Relaxed structures from a DFT study of an O vacancy near the interface of amorphous SiO2 on amorphous InGaZnO4 (model 2)

They can include metastable forms and reference structures, such as a clean host or a free molecule. Learned potentials proposed many of the starting structures, and made any amorphous part.

A periodic cell (Ga20In20O149Si35Zn20), relaxed in HSE06:
244
Lattice="11 0 0 0 11 0 0 0 26.7144" pbc="T T T"
In 8.338 5.678 0.043
O 6.949 1.389 0.122
In 0.006 9.037 0.081
O 3.535 9.072 0.122
Zn 9.011 1.136 0.202
O 7.226 3.882 0.517
Zn 10.699 3.505 0.623
O 6.722 6.864 0.73
Zn 5.879 0.089 0.944
O 6.827 9.432 0.916
O 9.753 10.549 0.984
Ga 2.549 10.539 1.107
Zn 2.693 7.582 1.233
O 9.796 7.856 1.354
O 9.488 2.383 1.741
Zn 2.329 2.59 1.732
O 3.991 6.275 1.719
O 4.235 0.023 1.808
O 1.474 9.184 1.814
O 0.968 4.081 2.034
O 9.048 5.326 2.048
O 1.635 0.869 2.151
Zn 10.737 6.523 2.324
In 8.525 9.23 2.273
Zn 10.556 0.755 2.429
In 7.9 3.426 2.587
In 5.756 6.667 2.598
O 1.516 6.84 2.942
O 3.514 3.361 2.97
In 2.878 5.283 3.216
O 6.601 2.026 3.389
O 7.482 7.646 3.458
Ga 4.557 10.28 3.493
O 8.933 10.818 3.538
O 6.765 5.08 3.647
Ga 1.637 8.596 3.64
O 3.532 8.776 3.739
Ga 8.507 5.982 3.797
O 6.353 10.199 3.784
In 0.097 3.635 3.852
Zn 4.802 2.418 4.023
O 0.162 1.654 4.227
Zn 1.91 0.825 4.256
Ga 7.361 0.67 4.416
O 9.152 4.049 4.364
O 4.459 6.286 4.428
O 10.095 6.686 4.391
O 3.851 0.643 4.513
O 0.92 10.016 4.622
Zn 10.091 0.119 5.148
O 1.56 4.662 5.092
Zn 6.881 8.69 5.13
Ga 5.744 5.163 5.334
Ga 3.717 7.736 5.468
O 1.786 7.796 5.549
O 8.61 1.34 5.644
O 4.565 3.681 5.589
O 5.024 9.029 5.99
In 0.254 6.362 6.105
O 8.305 9.569 6.122
Ga 2.778 3.64 6.157
O 6.642 6.742 6.153
O 6.152 0.977 6.268
O 2.366 1.83 6.311
In 9.002 3.246 6.377
O 7.047 4.239 6.409
In 4.291 0.093 6.537
Ga 1.099 9.503 6.475
O 0.002 10.996 6.923
O 9.546 5.319 7.05
O 3.943 6.697 7.041
Zn 7.843 0.39 7.288
Zn 6.154 2.706 7.275
O 10.861 3.035 7.343
Ga 7.746 5.809 7.327
O 2.695 9.899 7.288
Ga 0.88 1.518 7.423
Zn 5.541 7.745 7.506
O 10.877 8.347 7.458
Ga 9.058 8.848 7.591
O 2.81 4.139 7.911
O 8.045 2.28 8.13
O 1.032 6.105 8.169
Ga 2.941 5.975 8.375
O 8.274 7.384 8.37
O 4.397 0.617 8.62
Zn 10.89 4.543 8.572
O 8.366 10.123 8.797
Zn 3.31 2.518 8.897
O 5.391 3.087 9.002
O 1.603 1.522 9.117
O 7.152 5.293 9.059
O 5.43 8.725 9.081
Ga 0.64 7.817 9.241
In 3.56 9.694 9.19
O 2.543 7.745 9.539
Ga 8.604 2.727 9.806
O 4.141 5.776 9.821
Ga 8.691 6.166 9.843
Ga 5.628 4.676 9.906
Zn 9.808 10.592 10.048
O 9.493 4.406 10.069
O 0.449 9.557 10.065
O 9.935 1.52 10.206
O 10.349 7.024 10.315
In 7.046 8.989 10.298
In 5.32 1.369 10.393
Ga 0.648 2.033 10.581
O 3.715 2.607 10.867
O 1.044 3.81 10.993
O 7.353 2.171 11.092
O 3.455 10.504 11.085
Ga 3.644 7.064 11.164
O 7.859 7.147 11.192
O 6.102 10.653 11.281
O 8.716 9.728 11.552
Ga 2.776 3.856 11.714
O 5.929 4.758 11.728
In 1.532 10.087 11.749
O 5.23 7.856 11.933
O 0.903 1.088 12.133
Zn 10.815 4.973 12.055
O 3.006 5.63 12.254
In 9.664 7.921 12.251
O 2.585 8.191 12.278
In 7.621 0.412 12.434
Zn 6.915 3.398 12.662
In 6.654 6.423 12.77
In 4.324 9.608 12.797
Zn 1.25 6.94 13.064
O 0.251 9.039 13.328
O 6.194 1.833 13.483
O 2.635 3.387 13.489
O 10.383 3.581 13.637
O 8.054 4.731 13.561
O 8.218 7.504 13.848
O 2.42 10.423 13.801
O 8.973 0.727 13.851
In 0.933 2.144 13.886
O 5.561 10.483 14.172
In 3.419 5.104 14.282
O 5.267 6.176 14.416
Si 1.107 9.828 14.496
Si 9.162 4.117 14.591
Si 5.604 0.992 14.743
O 0.149 0.05 15
O 2.083 6.497 15.046
Si 9.511 10.972 15.137
O 4.16 1.548 15.232
O 8.933 9.487 15.304
Si 8.153 8.094 15.357
O 8.354 3.012 15.45
O 3.99 8.183 15.58
O 1.624 2.438 15.739
O 9.81 5.085 15.744
Si 5.279 7.208 15.694
O 6.572 8.136 15.736
O 1.408 8.906 15.777
O 6.6 1.15 16.029
Si 2.479 7.737 16.027
Si 3.154 2.414 16.128
O 3.845 3.996 16.163
O 9.171 0.751 16.501
Si 7.986 1.84 16.491
O 8.81 7.266 16.562
O 5.093 6.216 16.958
Si 9.363 5.858 17.099
Si 4.647 4.736 17.422
O 2.54 7.471 17.605
O 3.176 1.951 17.662
O 5.918 3.874 17.819
O 8.226 5.054 17.914
O 7.965 2.406 18.001
O 10.534 6.174 18.164
O 0.766 0.782 18.411
Si 7.384 3.815 18.505
O 3.662 4.82 18.668
Si 2.04 1.763 18.785
Si 2.577 7.901 19.164
O 1.428 3.175 19.271
O 9.888 9.774 19.256
O 2.987 9.441 19.402
Si 10.877 0.047 19.563
Si 10.86 6.542 19.714
O 1.138 7.517 19.759
O 2.919 1.058 19.952
O 3.654 7.046 19.99
O 7.329 3.848 20.109
Si 3.806 5.46 20.155
O 9.949 1.13 20.351
O 9.71 7.429 20.445
O 0.136 5.139 20.491
Si 2.582 10.578 20.494
Si 9.316 8.992 20.602
O 0.986 10.496 20.619
Si 1.275 3.991 20.659
O 5.258 5.263 20.756
O 2.659 4.753 21.033
O 7.728 9.053 20.963
Si 6.491 4.443 21.362
Si 9.42 0.59 21.792
O 1.004 2.875 21.793
O 9.849 9.981 21.83
O 7.802 0.535 21.902
O 3.236 10.422 21.932
O 5.867 3.25 22.246
O 7.381 5.454 22.213
Si 7.282 10.008 22.228
O 5.694 9.872 22.317
O 10.059 1.522 22.936
Si 4.423 10.589 22.988
Si 0.476 2.273 23.185
O 4.853 1.1 23.334
O 9.636 4.987 23.401
O 8.818 7.389 23.364
Si 8.27 5.864 23.495
Si 5.295 2.618 23.596
O 7.882 9.721 23.714
O 1.392 1.224 24.03
O 3.948 3.354 24.171
O 0.482 3.486 24.232
O 0.947 6.007 24.297
O 3.921 9.9 24.346
Si 8.89 8.639 24.39
Si 10.784 4.897 24.505
O 6.444 2.779 24.737
O 3.23 7.353 24.797
O 7.532 5.602 24.875
O 10.324 9.131 24.859
Si 2.074 6.382 25.395
Si 4.018 8.659 25.363
O 5.598 8.315 25.466
Si 1.208 1.281 25.656
Si 3.463 3.523 25.7
O 8.176 8.14 25.788
O 2.785 4.971 25.903
O 10.216 4.906 26.042
O 10.786 1.834 26.183
O 2.369 2.387 26.247
O 1.547 10.829 26.266
Si 6.347 2.849 26.356
Si 6.761 8.214 26.549
O 1.332 7.151 26.601
O 4.752 3.153 26.65

A periodic cell (Ga20In20O149Si35Zn20, charge -1, net moment 1 μB), relaxed in HSE06:
244
Lattice="11 0 0 0 11 0 0 0 26.7144" pbc="T T T"
O 6.946 1.388 0.1
In 8.346 5.692 0.061
In 0.003 9.029 0.077
O 3.526 9.065 0.113
Zn 9.009 1.126 0.198
O 7.226 3.886 0.504
Zn 10.697 3.497 0.626
O 6.718 6.875 0.721
O 6.826 9.444 0.912
Zn 5.889 0.11 0.976
O 9.753 10.538 0.976
Ga 2.544 10.536 1.102
Zn 2.682 7.575 1.238
O 9.78 7.831 1.324
O 9.475 2.371 1.723
O 3.986 6.272 1.715
O 4.229 0.018 1.803
Zn 2.321 2.589 1.754
O 1.466 9.181 1.804
O 0.965 4.067 2.026
O 1.627 0.864 2.138
O 9.04 5.317 2.053
Zn 10.721 6.526 2.347
In 8.527 9.218 2.274
Zn 10.545 0.758 2.433
In 7.897 3.424 2.588
In 5.747 6.676 2.6
O 3.541 3.367 2.947
O 1.511 6.842 2.939
In 2.881 5.282 3.225
O 6.599 2.008 3.367
O 7.48 7.647 3.454
Ga 4.552 10.276 3.493
O 8.934 10.816 3.532
O 6.752 5.077 3.644
Ga 1.633 8.596 3.642
O 3.529 8.772 3.73
Ga 8.496 5.975 3.811
O 6.35 10.197 3.779
In 0.102 3.65 3.87
Zn 4.806 2.416 4.019
Zn 1.903 0.82 4.25
O 0.16 1.656 4.223
Ga 7.361 0.667 4.412
O 9.139 4.051 4.369
O 4.455 6.286 4.437
O 10.083 6.698 4.393
O 3.844 0.645 4.504
O 0.916 10.019 4.62
Zn 10.091 0.122 5.148
O 1.584 4.665 5.101
Zn 6.876 8.687 5.128
Ga 5.745 5.162 5.336
Ga 3.715 7.735 5.473
O 8.607 1.342 5.644
O 4.579 3.668 5.598
O 1.789 7.804 5.551
O 5.017 9.032 5.99
In 0.262 6.352 6.102
O 8.299 9.571 6.121
Ga 2.791 3.633 6.164
O 6.644 6.746 6.159
O 6.148 0.979 6.269
O 2.377 1.819 6.328
In 9.008 3.247 6.385
O 7.048 4.244 6.419
In 4.277 0.106 6.536
Ga 1.099 9.499 6.476
O 10.998 10.993 6.927
O 9.547 5.317 7.086
O 3.945 6.7 7.054
Zn 7.834 0.395 7.285
Zn 6.147 2.711 7.273
Ga 7.744 5.81 7.336
O 2.689 9.904 7.298
Ga 0.885 1.509 7.431
O 10.86 3.024 7.375
Zn 5.54 7.756 7.509
O 10.877 8.343 7.465
Ga 9.061 8.849 7.584
O 2.819 4.127 7.923
O 8.05 2.287 8.141
O 1.044 6.108 8.198
Ga 2.949 5.963 8.383
O 8.261 7.399 8.384
O 4.404 0.619 8.63
Zn 10.899 4.547 8.577
O 8.372 10.132 8.793
Zn 3.318 2.502 8.9
O 5.403 3.086 9.015
O 1.613 1.494 9.126
O 7.167 5.286 9.079
O 5.43 8.723 9.096
Ga 0.648 7.815 9.241
In 3.561 9.699 9.195
O 2.554 7.751 9.562
Ga 8.613 2.735 9.814
O 4.141 5.77 9.837
Ga 8.69 6.181 9.849
Ga 5.632 4.676 9.917
Zn 9.825 10.595 10.029
O 9.505 4.419 10.13
O 0.458 9.557 10.061
O 9.938 1.522 10.225
O 10.35 7.03 10.322
In 7.067 9.007 10.278
In 5.332 1.366 10.398
Ga 0.659 2.017 10.582
O 3.72 2.6 10.876
O 1.052 3.794 10.991
O 7.367 2.179 11.107
O 3.457 10.497 11.101
Ga 3.628 7.075 11.165
O 7.858 7.162 11.202
O 6.116 10.651 11.3
O 8.735 9.738 11.547
Ga 2.779 3.854 11.711
O 5.919 4.759 11.746
In 1.53 10.075 11.755
Zn 10.755 4.951 11.973
O 5.205 7.847 11.964
O 0.909 1.082 12.143
O 2.985 5.633 12.255
In 9.671 7.93 12.256
O 2.555 8.181 12.298
In 7.658 0.423 12.419
Zn 6.912 3.399 12.669
In 6.65 6.433 12.768
In 4.327 9.612 12.806
Zn 1.232 6.885 13.021
O 0.223 9.08 13.327
O 6.213 1.824 13.495
O 2.654 3.382 13.491
O 10.377 3.57 13.637
O 8.053 4.734 13.571
O 2.422 10.42 13.819
O 8.98 0.726 13.872
In 0.94 2.154 13.882
O 8.213 7.516 13.857
O 5.549 10.474 14.204
In 3.43 5.107 14.271
O 5.278 6.17 14.433
Si 1.102 9.827 14.499
Si 9.166 4.115 14.59
Si 5.612 0.987 14.75
O 0.157 0.047 15.037
O 2.084 6.468 15.062
O 4.17 1.557 15.233
Si 9.52 10.972 15.156
O 8.931 9.492 15.335
Si 8.149 8.099 15.365
O 8.355 3.019 15.466
O 3.984 8.174 15.584
O 1.628 2.447 15.74
O 9.819 5.082 15.745
Si 5.279 7.209 15.701
O 6.57 8.139 15.755
O 1.394 8.881 15.769
O 6.601 1.151 16.044
Si 2.471 7.721 16.021
Si 3.159 2.422 16.12
O 3.853 4 16.166
O 9.175 0.756 16.519
Si 7.988 1.842 16.499
O 8.807 7.262 16.565
O 5.096 6.223 16.974
Si 9.369 5.856 17.094
Si 4.65 4.74 17.424
O 2.534 7.468 17.606
O 3.181 1.954 17.657
O 5.922 3.882 17.828
O 8.237 5.053 17.918
O 7.963 2.407 18.012
O 10.542 6.176 18.159
O 0.769 0.782 18.4
Si 7.389 3.819 18.509
O 3.661 4.817 18.67
Si 2.042 1.765 18.773
Si 2.576 7.9 19.16
O 9.891 9.772 19.243
O 1.427 3.176 19.262
O 2.989 9.44 19.399
Si 10.879 0.047 19.55
Si 10.862 6.543 19.708
O 1.138 7.519 19.763
O 2.918 1.059 19.942
O 3.651 7.045 19.99
O 7.336 3.86 20.114
Si 3.805 5.458 20.155
O 9.949 1.131 20.333
O 9.709 7.43 20.435
O 0.137 5.138 20.485
Si 2.582 10.581 20.487
Si 9.315 8.994 20.589
O 0.987 10.497 20.607
Si 1.273 3.988 20.653
O 5.257 5.266 20.756
O 7.726 9.055 20.946
O 2.656 4.751 21.03
Si 6.489 4.446 21.366
Si 9.415 0.593 21.774
O 0.999 2.867 21.779
O 9.847 9.986 21.813
O 7.797 0.537 21.872
O 3.237 10.429 21.924
O 5.862 3.243 22.232
O 7.37 5.455 22.225
Si 7.279 10.011 22.211
O 5.692 9.87 22.302
O 10.048 1.527 22.918
Si 4.424 10.587 22.984
Si 0.469 2.27 23.176
O 4.864 1.095 23.328
O 9.637 5.002 23.392
O 8.804 7.402 23.351
Si 8.269 5.874 23.501
Si 5.297 2.617 23.59
O 7.888 9.738 23.694
O 1.382 1.218 24.014
O 3.947 3.35 24.155
O 0.475 3.489 24.211
O 0.95 6.005 24.285
O 3.917 9.894 24.334
Si 8.886 8.65 24.382
Si 10.783 4.9 24.501
O 6.449 2.788 24.722
O 3.234 7.35 24.78
O 10.325 9.131 24.844
O 7.543 5.616 24.884
Si 2.078 6.38 25.384
Si 4.015 8.657 25.358
O 5.596 8.323 25.457
Si 1.206 1.276 25.645
Si 3.462 3.517 25.689
O 8.165 8.168 25.774
O 2.789 4.968 25.883
O 10.217 4.901 26.034
O 10.782 1.831 26.161
O 2.368 2.382 26.221
Si 6.352 2.853 26.346
O 1.55 10.825 26.25
Si 6.756 8.227 26.548
O 4.754 3.15 26.63
O 1.335 7.152 26.584

A periodic cell (Ga40In40O299Si70Zn40, charge +2), relaxed in HSE06:
489
Lattice="11 11 0 -11 11 0 0 0 26.7144" pbc="T T T"
In -0.01 20.075 0.046
In -2.65 5.684 0.068
In 0.003 9.016 0.073
O -7.471 9.073 0.115
O 3.536 9.051 0.129
O 6.949 12.406 0.136
Zn -1.96 12.137 0.223
Zn 9.008 12.158 0.204
O -4.019 12.391 0.165
Zn -0.248 14.51 0.525
O -3.755 14.876 0.503
Zn -0.283 3.508 0.634
O -3.782 3.894 0.551
O 6.709 6.856 0.713
O -4.275 6.861 0.755
O -4.187 9.421 0.926
O 6.825 9.429 0.899
Zn 5.87 11.08 0.895
O -1.24 10.537 0.994
O 9.745 10.571 0.996
Zn -5.114 11.086 0.951
Ga -8.449 10.531 1.092
Ga 2.561 10.512 1.107
Zn 2.675 7.561 1.225
Zn 2.696 18.589 1.199
O -1.227 18.886 1.293
O -1.211 7.838 1.353
Zn 2.346 2.58 1.737
O 3.963 6.25 1.726
Zn 2.413 13.542 1.679
O 3.979 17.289 1.721
O -1.497 2.39 1.763
O 1.475 9.169 1.821
O -6.766 11.004 1.806
O 4.251 11.008 1.809
O -1.408 13.428 1.797
O 1.477 20.165 1.801
O 1.055 15.074 1.924
O -1.935 16.334 1.982
O 0.99 4.073 2.052
O -1.945 5.319 2.082
O -9.359 11.856 2.148
O 1.666 11.855 2.162
Zn -0.258 17.551 2.201
Zn -0.269 6.524 2.347
In -2.493 9.201 2.266
In 8.52 9.244 2.261
Zn -0.441 0.761 2.429
Zn -0.4 11.67 2.424
In -3.096 14.43 2.549
In -3.095 3.419 2.601
In -5.25 6.644 2.612
In 5.723 6.687 2.575
O 1.509 6.829 2.964
O -7.498 14.337 3.023
O 3.531 14.329 2.975
O 1.465 17.812 2.993
In 2.852 16.245 3.145
In 2.868 5.267 3.228
O 7.432 7.672 3.415
O -4.372 13.025 3.376
O 6.621 13.026 3.434
O -3.528 7.624 3.484
Ga -6.452 10.252 3.485
Ga 4.583 10.268 3.49
O -2.077 10.782 3.53
Ga 1.659 8.582 3.645
O 8.945 10.794 3.575
In 0.024 14.491 3.593
O -4.223 16.087 3.605
Ga 1.624 19.595 3.611
O -4.242 5.062 3.664
Ga -2.522 17.029 3.675
Ga -2.495 5.965 3.824
O -7.49 8.753 3.761
O 3.556 8.761 3.752
O -4.657 10.183 3.777
O 6.371 10.191 3.834
In 0.103 3.627 3.862
Zn -6.167 13.408 4.02
Zn 4.812 13.393 4.038
O 0.187 1.646 4.239
Zn -9.071 11.817 4.226
O 0.15 12.593 4.227
O -1.007 17.858 4.247
Zn 1.925 11.814 4.284
O -1.796 15.086 4.311
O -1.837 4.031 4.401
O 4.489 6.27 4.445
O -0.914 6.677 4.429
Ga -3.634 11.651 4.396
Ga 7.379 11.669 4.449
O 4.416 17.238 4.446
O -7.14 11.635 4.496
O 3.874 11.619 4.533
O 0.927 9.992 4.623
O 0.956 20.997 4.636
O 1.5 15.595 4.983
O 1.588 4.648 5.109
Zn -4.132 8.68 5.133
Zn -0.92 11.05 5.139
Zn 6.932 8.687 5.157
Zn 10.13 11.114 5.15
Ga 5.734 16.12 5.336
Ga -5.188 16.177 5.318
Ga -7.301 7.7 5.467
Ga 3.737 7.719 5.48
O 1.807 7.778 5.569
O -2.372 12.32 5.619
O -6.342 14.673 5.629
O 4.542 14.655 5.617
O 1.735 18.746 5.587
O 8.643 12.302 5.69
In 0.261 17.239 5.703
O -5.986 8.997 5.976
O 5.052 8.99 6.022
In 0.255 6.351 6.125
O -2.698 9.559 6.117
Ga 2.734 14.622 6.084
Ga 2.839 3.648 6.154
O -4.418 6.69 6.18
O 6.73 6.777 6.158
O -4.828 11.969 6.227
O 8.355 9.484 6.253
O 6.197 11.936 6.283
O -8.58 12.842 6.334
O 2.308 12.834 6.262
In -1.916 14.21 6.298
In -1.987 3.214 6.413
O -3.949 4.195 6.414
O -3.819 15.27 6.356
Ga 1.106 9.482 6.47
In 4.352 11.027 6.532
In -6.691 11.095 6.506
Ga 1.141 20.505 6.492
O -10.96 11.003 6.915
O -0.006 10.968 6.919
O -1.258 16.314 6.887
O -1.459 5.288 7.104
O 3.963 6.67 7.055
O 3.847 17.741 7.106
Zn -4.814 13.741 7.176
Ga -3.084 16.836 7.221
Ga -3.273 5.776 7.329
O -8.268 9.926 7.301
O 2.7 9.906 7.277
Zn 7.875 11.315 7.318
Zn -3.149 11.382 7.27
Zn 6.166 13.663 7.291
Ga 0.919 1.516 7.416
O -0.138 3.007 7.417
Ga 0.873 12.486 7.415
Zn -5.493 7.736 7.513
Zn 5.559 7.687 7.537
O -0.128 8.331 7.452
O -0.181 13.986 7.457
Ga -1.952 8.834 7.591
O 0.016 19.46 7.662
Ga -1.843 19.805 7.721
O 2.634 15.165 7.841
O 2.837 4.133 7.916
O -2.941 13.288 8.086
O 1.037 6.096 8.179
O 8.021 13.227 8.17
O -2.775 7.377 8.341
Ga 2.926 5.976 8.374
Ga 2.908 16.92 8.419
O -2.316 18.168 8.434
Zn -0.039 15.586 8.504
Zn -0.099 4.537 8.611
O 4.423 11.629 8.599
O -6.549 11.69 8.599
O -2.625 10.124 8.793
Zn 3.287 13.57 8.847
O 1.053 17.145 8.797
O 8.34 10.014 8.906
Zn -7.676 13.502 8.875
O -5.536 14.087 8.927
O -4.085 16.471 8.871
O -5.523 8.791 9.042
O 5.32 14.147 8.966
O -3.834 5.257 9.077
O 5.419 8.722 9.084
O -9.354 12.423 9.123
O 1.658 12.469 9.083
Ga 0.631 7.828 9.236
In 3.539 9.721 9.179
In -7.333 9.825 9.207
Ga 0.827 18.93 9.286
O 2.535 7.772 9.561
O 2.642 19.022 9.684
Ga -2.429 2.691 9.841
Ga -2.315 6.187 9.825
Ga -2.388 13.658 9.766
Ga -5.467 15.654 9.847
O 4.113 16.818 9.836
O 4.08 5.774 9.851
Ga 5.613 15.708 9.919
Ga -2.667 17.012 9.887
O -1.529 4.375 10.148
O 0.442 9.568 10.072
Zn -1.203 10.592 10.055
O -1.636 15.462 10.094
O -1.071 1.482 10.188
O -0.697 7.065 10.24
Zn 9.663 10.588 10.224
O -1.024 12.527 10.181
In -3.952 8.987 10.309
In 6.905 9.032 10.438
In -5.617 12.449 10.369
In 5.25 12.436 10.386
Ga 0.657 1.972 10.546
Ga 0.711 12.99 10.54
O 0.071 20.132 10.531
O 3.655 13.708 10.832
O -7.157 13.809 10.814
O 1.038 3.757 10.916
O 1 14.782 10.932
O -7.599 10.639 11.101
O 3.415 10.559 11.057
O -3.617 13.152 11.085
O 7.296 13.193 11.124
O -3.141 7.149 11.181
Ga 3.683 7.097 11.165
O -2.981 18.218 11.191
Ga 3.683 18.153 11.182
O -4.94 10.685 11.27
O 5.978 10.734 11.338
O -2.313 9.753 11.559
O -4.834 15.852 11.576
Ga 2.736 3.913 11.686
O 8.526 9.83 11.7
In 1.525 10.098 11.747
Ga 2.711 14.963 11.688
O 5.886 15.812 11.742
In -9.452 10.066 11.832
Zn -0.433 4.671 11.933
O -5.706 7.927 11.874
O 5.347 7.918 11.877
Zn -0.455 15.689 11.9
O 0.845 1.04 12.112
O 0.908 12.099 12.126
In -1.358 7.948 12.247
O -0.156 17.535 12.229
O 3.032 5.669 12.282
O 2.727 8.255 12.315
O 2.949 16.738 12.259
O -8.265 8.323 12.388
In -1.371 19.185 12.387
In -3.435 11.384 12.496
In 7.429 11.472 12.604
Zn -4.037 14.433 12.617
In -6.599 9.719 12.739
Zn 6.906 14.467 12.668
O -0.22 6.321 12.828
In -4.336 6.466 12.78
In 4.335 9.704 12.781
In -4.279 17.463 12.793
Zn 1.454 7.057 13.214
Zn 1.421 18.088 13.171
O 0.312 9.058 13.301
O 2.605 3.391 13.441
O -2.911 4.753 13.547
O -4.815 12.929 13.481
O 2.609 14.468 13.457
O -2.917 15.768 13.549
O 0.311 20.022 13.471
O -0.659 3.462 13.63
O 6.116 12.978 13.564
O -0.631 14.586 13.611
O -2.85 7.594 13.829
O 2.447 10.478 13.802
O -2.031 11.745 13.848
In 0.95 2.095 13.889
O -8.614 10.558 13.859
O 8.924 11.716 13.892
In 0.955 13.159 13.87
O -2.783 18.555 13.888
O -5.337 10.557 14.116
O 5.619 10.592 14.143
In 3.433 5.063 14.305
In 3.439 16.14 14.293
O -5.741 6.247 14.418
O 5.276 6.212 14.381
Si 1.136 9.86 14.487
Si -1.828 4.1 14.593
Si -9.872 9.908 14.601
Si -1.823 15.147 14.597
Si -5.366 12.059 14.741
Si 5.558 12.083 14.803
O 0.164 11.076 14.976
O 2.159 6.502 15.099
Si -1.474 10.994 15.133
O -10.887 11.102 15.053
O 2.113 17.579 15.058
Si 9.474 11.002 15.192
O -6.827 12.542 15.237
O -2.042 9.51 15.309
O 4.083 12.556 15.256
O -2.693 3.025 15.445
Si -2.835 8.12 15.358
O 8.956 9.493 15.359
Si -2.85 19.117 15.413
O -2.632 14.048 15.453
O -6.978 8.244 15.643
O 4.015 8.231 15.58
O 1.651 2.454 15.725
Si -5.704 7.248 15.728
Si 5.282 7.228 15.68
O 1.588 13.523 15.725
O -1.162 16.116 15.734
O -1.156 5.023 15.763
O -4.4 8.157 15.803
O 6.568 8.165 15.755
O 1.432 8.919 15.754
O 1.471 19.999 15.878
O -4.374 12.19 16.02
Si 2.518 7.775 16.059
O 6.538 12.219 16.091
Si -7.832 13.403 16.145
Si 2.515 18.797 16.085
O 3.874 3.98 16.162
Si 3.105 13.461 16.153
O 3.835 15.023 16.174
O -2.119 7.256 16.494
O -1.799 11.784 16.492
O 9.107 11.771 16.549
Si -2.985 12.868 16.495
Si 7.95 12.889 16.527
O -2.205 18.26 16.592
O 5.089 6.216 16.923
O -5.91 6.228 16.963
Si -1.612 5.851 17.084
Si -1.615 16.859 17.112
Si 4.658 4.745 17.426
Si 4.635 15.759 17.447
O 2.574 7.532 17.632
O 2.553 18.46 17.644
O -7.823 12.942 17.675
O 3.123 12.98 17.674
O -5.066 14.897 17.831
O 5.905 14.9 17.849
O -2.798 5.108 17.892
O -2.741 16.04 17.92
O -3.022 13.411 18.006
O 7.968 13.467 18.027
O -0.457 6.166 18.166
O -0.44 17.185 18.163
O 0.759 0.785 18.412
O 0.735 11.788 18.421
Si -3.619 3.875 18.522
Si -3.599 14.817 18.518
O 3.652 4.842 18.652
O 3.641 15.841 18.684
Si -8.967 12.762 18.797
Si 1.996 12.778 18.805
Si 2.584 7.923 19.203
Si 2.575 18.903 19.204
O -1.126 20.783 19.246
O 1.423 3.177 19.272
O -1.128 9.771 19.263
O 1.38 14.192 19.274
O -8.015 9.444 19.425
O 2.995 9.458 19.46
Si -0.147 11.047 19.576
Si 10.864 11.053 19.563
Si -0.139 6.543 19.716
Si -0.148 17.554 19.724
O 1.137 7.523 19.761
O 1.129 18.528 19.785
O 3.654 7.047 20.015
O -8.092 12.06 19.966
O 2.888 12.084 19.965
O 3.643 18.047 20.038
O -3.653 3.918 20.124
O -3.654 14.837 20.119
Si 3.801 5.457 20.153
Si 3.783 16.457 20.185
O -1.064 1.135 20.35
O -1.294 7.424 20.445
O -1.078 12.128 20.363
O -1.316 18.438 20.427
O 0.138 5.143 20.499
Si -8.434 10.582 20.51
Si 2.562 10.608 20.525
O 0.107 16.152 20.507
Si -1.697 8.984 20.608
O -10.03 10.499 20.62
O 0.967 10.507 20.632
Si -1.708 20.001 20.588
Si 1.27 3.99 20.663
Si 1.239 14.998 20.669
O -5.741 16.238 20.727
O 5.228 16.242 20.79
O 7.702 9.063 20.943
O 2.661 4.744 21.031
O -3.286 9.038 20.967
O 2.627 15.748 21.047
Si -4.505 15.444 21.356
Si 6.486 15.457 21.385
O 0.997 2.876 21.798
O -1.17 9.974 21.838
O 9.825 9.98 21.822
Si -1.604 11.581 21.802
Si 9.403 11.591 21.789
O 0.968 13.872 21.792
O -3.221 11.523 21.91
O 7.785 11.54 21.899
O -7.793 10.427 21.954
O 3.204 10.488 21.971
Si -3.739 9.994 22.227
Si 7.253 10.014 22.208
O -3.622 16.484 22.177
O -3.656 5.478 22.256
O -5.328 9.859 22.306
O 5.663 9.883 22.296
O 5.9 14.229 22.25
O -5.114 14.262 22.264
O -0.95 1.513 22.938
Si -6.585 10.589 22.986
Si 4.415 10.604 23.006
O -0.964 12.51 22.951
Si 0.465 2.267 23.185
Si 0.454 13.262 23.184
O -6.145 12.099 23.322
O -2.166 18.392 23.348
O -1.39 4.973 23.422
O -2.174 7.385 23.387
O 4.883 12.095 23.39
O -1.365 15.986 23.361
Si -2.744 5.869 23.524
Si -2.729 16.871 23.458
Si -5.695 13.61 23.597
Si 5.32 13.621 23.606
O -3.147 9.708 23.718
O 7.842 9.71 23.697
O -9.614 12.223 24.035
O 1.382 12.215 24.02
O 0.464 3.474 24.241
O -7.037 14.349 24.183
O 3.965 14.363 24.162
O 0.469 14.479 24.232
O 0.937 5.991 24.299
O 0.946 17.009 24.274
Si -2.123 8.646 24.398
O -7.069 9.906 24.356
O 3.911 9.897 24.356
Si -2.129 19.647 24.367
Si -0.23 4.886 24.513
Si -0.22 15.902 24.466
O -4.549 13.74 24.747
O 3.218 7.342 24.799
O 6.457 13.809 24.756
O -3.479 16.591 24.83
O 3.215 18.355 24.798
O -0.706 20.172 24.838
O -3.472 5.617 24.913
O -0.692 9.156 24.865
Si 2.065 6.366 25.392
Si 4.009 8.648 25.359
Si -6.983 8.655 25.355
Si 2.062 17.376 25.384
O -5.412 8.289 25.477
O 5.588 8.307 25.456
Si 1.216 12.259 25.642
Si 1.206 1.283 25.656
Si 3.473 3.515 25.708
Si 3.466 14.524 25.684
O -2.827 8.15 25.805
O -2.836 19.124 25.763
O 2.783 4.959 25.91
O 2.772 15.964 25.893
O -0.792 15.919 26.005
O -0.782 4.901 26.06
O -0.208 1.839 26.204
O -0.208 12.815 26.178
O 2.38 13.37 26.228
O -9.471 10.821 26.266
O 1.551 10.815 26.271
O -8.62 13.373 26.258
Si -4.643 13.833 26.36
Si 6.346 13.869 26.372
Si 6.755 8.208 26.533
O 1.319 7.138 26.599
Si -4.247 8.202 26.557
O 1.315 18.133 26.602
O -6.237 14.143 26.664
O 4.744 14.163 26.656
In -2.676 16.684 26.701
